Relaxed structures: Fm-3m CaO(100) on P-4m2 AlInP2(100) [zincblende (110)]

6 cells of CaO(100) on 3 of AlInP2(100), with [011] along [011]; the film is strained by +2.6% and −3.5% in the plane and +0.3% along its normal. The learned potential PET-MAD placed the film on the substrate, for up to three pairs of terminations. DFT then relaxed up to 6 Å on each side of the interface, with the rest of the substrate held and the rest of the film rigid, and the same atoms of each slab alone.

The interface (15 Al, 48 Ca, 15 In, 48 O and 30 P atoms), relaxed in r2SCAN+rVV10:
156
Lattice="3.9996 5.688 0 -7.9992 5.688 0 0 0 51.2" pbc="T T F"
P -2.005 3.938 6.807
P 1.995 3.938 6.807
P -2.005 9.625 6.807
In -4.005 5.266 7.389
In -0.006 5.266 7.389
In -4.005 10.954 7.389
P 0 1.528 8.945
Al -1.999 2.82 8.896
P -4 7.216 8.945
P 0 7.216 8.945
Al -5.999 8.508 8.896
Al -1.999 8.508 8.896
P -1.998 4.105 10.938
P 2.001 4.105 10.938
P -1.999 9.793 10.938
In -3.997 5.67 10.985
In 0.002 5.67 10.985
In -3.997 11.358 10.985
P 0 1.55 12.953
Al -2 2.844 12.953
Al 2 2.844 12.953
P -4 7.238 12.953
P 0 7.238 12.953
Al -2 8.532 12.953
In 0 0 14.953
P -2 4.138 14.953
P 2 4.138 14.953
In -4 5.688 14.953
In 0 5.688 14.953
P -2 9.826 14.953
P 0 1.55 16.953
Al -2 2.844 16.953
Al 2 2.844 16.953
P -4 7.238 16.953
P 0 7.238 16.953
Al -2 8.532 16.953
In 0 0 18.953
P -2 4.138 18.953
P 2 4.138 18.953
In -4 5.688 18.953
In 0 5.688 18.953
P -2 9.826 18.953
P -0.004 1.538 20.949
P 0.004 7.281 20.922
Al -6.002 8.507 20.897
Al -1.982 2.868 20.982
P -4.008 7.202 20.971
Al -2.021 8.534 20.988
P 1.938 4.197 22.84
In -4.029 5.567 22.922
In -4.003 11.339 22.934
P -1.946 4.158 23.017
In -0.033 5.819 22.966
P -2.047 9.752 23.064
Al -6.011 8.116 24.33
P -4.061 7.072 24.948
P 0.03 1.403 25.014
Al -1.893 2.869 25.041
P 0.054 7.228 25.02
Al -2.06 8.347 25.071
O -1.748 3.569 26.729
O -2.19 8.67 26.867
Ca -1.946 5.932 27.207
Ca -6.578 5.269 27.404
Ca -1.351 1.104 27.601
Ca -3.972 3.15 27.553
Ca 0.767 4.092 27.574
Ca -4.617 7.921 27.636
O 3.032 4.556 27.734
O -4.192 5.468 27.789
O 1.121 1.828 27.855
O 0.312 6.359 27.881
O -1.291 1.306 30.012
O -3.941 3.146 29.995
O 0.664 4.071 30.048
Ca 3.063 4.579 30.024
O -6.614 5.007 30.023
Ca -4.271 5.532 30.005
O -4.54 7.923 30.035
Ca 1.054 1.727 30.054
Ca -1.625 3.643 30.131
O -1.962 5.994 30.064
Ca 0.35 6.443 30.052
Ca -2.264 8.372 30.108
Ca -1.281 1.257 32.439
O 1.052 1.731 32.439
Ca -3.947 3.153 32.439
O -1.614 3.627 32.439
Ca 0.719 4.101 32.439
O 3.052 4.575 32.439
Ca -6.614 5.049 32.439
O -4.281 5.523 32.439
Ca -1.947 5.997 32.439
O 0.386 6.471 32.439
Ca -4.614 7.893 32.439
O -2.281 8.367 32.439
O -1.281 1.257 34.844
Ca 1.052 1.731 34.844
O -3.947 3.153 34.844
Ca -1.614 3.627 34.844
O 0.719 4.101 34.844
Ca 3.052 4.575 34.844
O -6.614 5.049 34.844
Ca -4.281 5.523 34.844
O -1.947 5.997 34.844
Ca 0.386 6.471 34.844
O -4.614 7.893 34.844
Ca -2.281 8.367 34.844
Ca -1.281 1.257 37.249
O 1.052 1.731 37.249
Ca -3.947 3.153 37.249
O -1.614 3.627 37.249
Ca 0.719 4.101 37.249
O 3.052 4.575 37.249
Ca -6.614 5.049 37.249
O -4.281 5.523 37.249
Ca -1.947 5.997 37.249
O 0.386 6.471 37.249
Ca -4.614 7.893 37.249
O -2.281 8.367 37.249
O -1.281 1.257 39.653
Ca 1.052 1.731 39.653
O -3.947 3.153 39.653
Ca -1.614 3.627 39.653
O 0.719 4.101 39.653
Ca 3.052 4.575 39.653
O -6.614 5.049 39.653
Ca -4.281 5.523 39.653
O -1.947 5.997 39.653
Ca 0.386 6.471 39.653
O -4.614 7.893 39.653
Ca -2.281 8.367 39.653
Ca -1.28 1.257 42.047
O 1.051 1.731 42.036
Ca -3.946 3.153 42.047
O -1.615 3.627 42.036
Ca 0.72 4.101 42.047
O 3.051 4.575 42.036
Ca -6.613 5.049 42.047
O -4.281 5.523 42.036
Ca -1.947 5.997 42.047
O 0.385 6.471 42.036
Ca -4.613 7.893 42.047
O -2.282 8.367 42.036
O -1.281 1.255 44.383
Ca 1.053 1.73 44.416
O -3.948 3.151 44.383
Ca -1.614 3.626 44.416
O 0.718 4.099 44.383
Ca 3.052 4.574 44.416
O -6.614 5.047 44.383
Ca -4.28 5.522 44.416
O -1.948 5.995 44.383
Ca 0.386 6.47 44.416
O -4.614 7.891 44.383
Ca -2.28 8.366 44.416

The strained slab of Fm-3m CaO(100) alone (48 Ca and 48 O atoms), relaxed in r2SCAN+rVV10:
96
Lattice="3.9996 5.688 0 -7.9992 5.688 0 0 0 30.24" pbc="T T F"
Ca -1.287 1.257 6.76
O 1.046 1.731 6.782
Ca -3.953 3.153 6.76
O -1.62 3.627 6.782
Ca 0.713 4.101 6.76
O 3.046 4.574 6.782
Ca -6.62 5.049 6.76
O -4.287 5.522 6.782
Ca -1.953 5.997 6.76
O 0.38 6.471 6.782
Ca -4.62 7.893 6.76
O -2.287 8.367 6.782
O -1.287 1.257 9.114
Ca 1.046 1.731 9.123
O -3.953 3.153 9.114
Ca -1.62 3.627 9.123
O 0.713 4.101 9.114
Ca 3.046 4.575 9.123
O -6.62 5.049 9.114
Ca -4.287 5.523 9.123
O -1.954 5.997 9.114
Ca 0.38 6.471 9.123
O -4.62 7.893 9.114
Ca -2.287 8.367 9.123
Ca -1.287 1.257 11.513
O 1.046 1.731 11.513
Ca -3.953 3.153 11.513
O -1.62 3.627 11.513
Ca 0.713 4.101 11.513
O 3.046 4.575 11.513
Ca -6.62 5.049 11.513
O -4.287 5.523 11.513
Ca -1.954 5.997 11.513
O 0.38 6.471 11.513
Ca -4.62 7.893 11.513
O -2.287 8.367 11.513
O -1.287 1.257 13.918
Ca 1.046 1.731 13.918
O -3.953 3.153 13.918
Ca -1.62 3.627 13.918
O 0.713 4.101 13.918
Ca 3.046 4.575 13.918
O -6.62 5.049 13.918
Ca -4.287 5.523 13.918
O -1.954 5.997 13.918
Ca 0.38 6.471 13.918
O -4.62 7.893 13.918
Ca -2.287 8.367 13.918
Ca -1.287 1.257 16.323
O 1.046 1.731 16.323
Ca -3.953 3.153 16.323
O -1.62 3.627 16.323
Ca 0.713 4.101 16.323
O 3.046 4.575 16.323
Ca -6.62 5.049 16.323
O -4.287 5.523 16.323
Ca -1.954 5.997 16.323
O 0.38 6.471 16.323
Ca -4.62 7.893 16.323
O -2.287 8.367 16.323
O -1.287 1.257 18.727
Ca 1.046 1.731 18.727
O -3.953 3.153 18.727
Ca -1.62 3.627 18.727
O 0.713 4.101 18.727
Ca 3.046 4.575 18.727
O -6.62 5.049 18.727
Ca -4.287 5.523 18.727
O -1.954 5.997 18.727
Ca 0.38 6.471 18.727
O -4.62 7.893 18.727
Ca -2.287 8.367 18.727
Ca -1.286 1.257 21.121
O 1.045 1.731 21.11
Ca -3.953 3.153 21.121
O -1.621 3.627 21.11
Ca 0.714 4.101 21.121
O 3.045 4.575 21.11
Ca -6.619 5.049 21.121
O -4.287 5.523 21.11
Ca -1.953 5.997 21.121
O 0.379 6.471 21.11
Ca -4.619 7.893 21.121
O -2.288 8.367 21.11
O -1.287 1.255 23.457
Ca 1.047 1.73 23.49
O -3.954 3.151 23.457
Ca -1.62 3.626 23.49
O 0.712 4.099 23.457
Ca 3.046 4.574 23.49
O -6.62 5.047 23.457
Ca -4.286 5.522 23.49
O -1.954 5.995 23.457
Ca 0.38 6.47 23.49
O -4.62 7.891 23.457
Ca -2.286 8.366 23.49

The interface (15 Al, 48 Ca, 15 In, 48 O and 30 P atoms), relaxed in r2SCAN+rVV10:
156
Lattice="3.9996 5.688 0 -7.9992 5.688 0 0 0 51.2" pbc="T T F"
P -0.003 1.447 6.745
P -4.002 7.135 6.745
P -0.003 7.135 6.745
Al -2.002 2.474 7.419
Al -6.002 8.162 7.419
Al -2.002 8.162 7.419
In 0.002 0.021 8.87
In -3.998 5.709 8.87
In 0.002 5.709 8.87
P -2 4.163 9.037
P 2 4.163 9.037
P -2 9.851 9.037
P 0.001 1.526 10.957
Al -1.999 2.829 11.014
P -3.999 7.214 10.957
P 0.001 7.214 10.957
Al -5.998 8.517 11.014
Al -1.998 8.517 11.014
In 0 0 12.986
P -2 4.138 12.986
P 2 4.138 12.986
In -4 5.688 12.986
In 0 5.688 12.986
P -2 9.826 12.986
P 0 1.55 14.986
Al -2 2.844 14.986
Al 2 2.844 14.986
P -4 7.238 14.986
P 0 7.238 14.986
Al -2 8.532 14.986
In 0 0 16.986
P -2 4.138 16.986
P 2 4.138 16.986
In -4 5.688 16.986
In 0 5.688 16.986
P -2 9.826 16.986
P 0 1.55 18.985
Al -2 2.844 18.985
Al 2 2.844 18.985
P -4 7.238 18.985
P 0 7.238 18.985
Al -2 8.532 18.985
P -1.995 4.181 20.943
P 1.991 4.134 20.964
In -4.014 5.705 21.035
In 0.015 5.727 21.038
P -2.005 9.805 20.979
In -4.002 11.363 20.953
P -0.04 1.604 22.943
Al 1.991 2.833 22.952
Al -2.009 2.985 22.983
Al -2.021 8.491 22.969
P -4.026 7.19 23.111
P 0.035 7.289 23.062
In -4.013 11.02 24.452
P 1.993 3.98 24.972
P -1.915 4.082 25.032
In -4.03 5.427 25.018
In 0.114 5.677 25.02
P -2.041 9.645 24.982
O 0.372 6.33 27.16
O -4.189 5.544 27.339
Ca -3.895 3.039 27.515
Ca -4.546 7.923 27.603
Ca -1.204 1.173 27.693
Ca 0.75 3.889 27.695
Ca -6.575 4.942 27.722
Ca -1.907 5.878 27.707
O 1.083 1.594 27.792
O -1.574 3.484 27.939
O 3.142 4.545 27.877
O -2.201 8.205 27.867
O -3.905 3.043 30.045
O -1.277 1.134 30.097
Ca 1.107 1.627 30.095
Ca -1.578 3.508 30.128
O 0.773 4.035 30.087
Ca 3.107 4.472 30.115
O -6.51 4.965 30.1
Ca -4.221 5.43 30.101
O -1.888 5.89 30.082
Ca 0.43 6.37 30.148
O -4.572 7.76 30.071
Ca -2.228 8.269 30.094
Ca -1.23 1.154 32.492
O 1.103 1.628 32.492
Ca -3.896 3.05 32.492
O -1.563 3.524 32.492
Ca 0.77 3.998 32.492
O 3.103 4.472 32.492
Ca -6.563 4.946 32.492
O -4.229 5.42 32.492
Ca -1.896 5.894 32.492
O 0.437 6.368 32.492
Ca -4.563 7.79 32.492
O -2.23 8.264 32.492
O -1.23 1.154 34.897
Ca 1.103 1.628 34.897
O -3.896 3.05 34.897
Ca -1.563 3.524 34.897
O 0.77 3.998 34.897
Ca 3.103 4.472 34.897
O -6.563 4.946 34.897
Ca -4.229 5.42 34.897
O -1.896 5.894 34.897
Ca 0.437 6.368 34.897
O -4.563 7.79 34.897
Ca -2.23 8.264 34.897
Ca -1.23 1.154 37.302
O 1.103 1.628 37.302
Ca -3.896 3.05 37.302
O -1.563 3.524 37.302
Ca 0.77 3.998 37.302
O 3.103 4.472 37.302
Ca -6.563 4.946 37.302
O -4.229 5.42 37.302
Ca -1.896 5.894 37.302
O 0.437 6.368 37.302
Ca -4.563 7.79 37.302
O -2.23 8.264 37.302
O -1.23 1.154 39.707
Ca 1.103 1.628 39.707
O -3.896 3.05 39.707
Ca -1.563 3.524 39.707
O 0.77 3.998 39.707
Ca 3.103 4.472 39.707
O -6.563 4.946 39.707
Ca -4.229 5.42 39.707
O -1.896 5.894 39.707
Ca 0.437 6.368 39.707
O -4.563 7.79 39.707
Ca -2.23 8.264 39.707
Ca -1.229 1.154 42.1
O 1.103 1.628 42.089
Ca -3.895 3.05 42.1
O -1.564 3.524 42.089
Ca 0.771 3.998 42.1
O 3.102 4.472 42.089
Ca -6.562 4.946 42.1
O -4.23 5.42 42.089
Ca -1.895 5.894 42.1
O 0.436 6.368 42.089
Ca -4.562 7.79 42.1
O -2.23 8.264 42.089
O -1.23 1.152 44.436
O -3.896 3.048 44.436
O 0.77 3.996 44.436
O -6.563 4.944 44.436
O -1.897 5.892 44.436
O -4.563 7.788 44.436
Ca 1.104 1.627 44.469
Ca -1.563 3.523 44.469
Ca 3.104 4.471 44.469
Ca -4.229 5.419 44.469
Ca 0.437 6.367 44.469
Ca -2.229 8.263 44.469
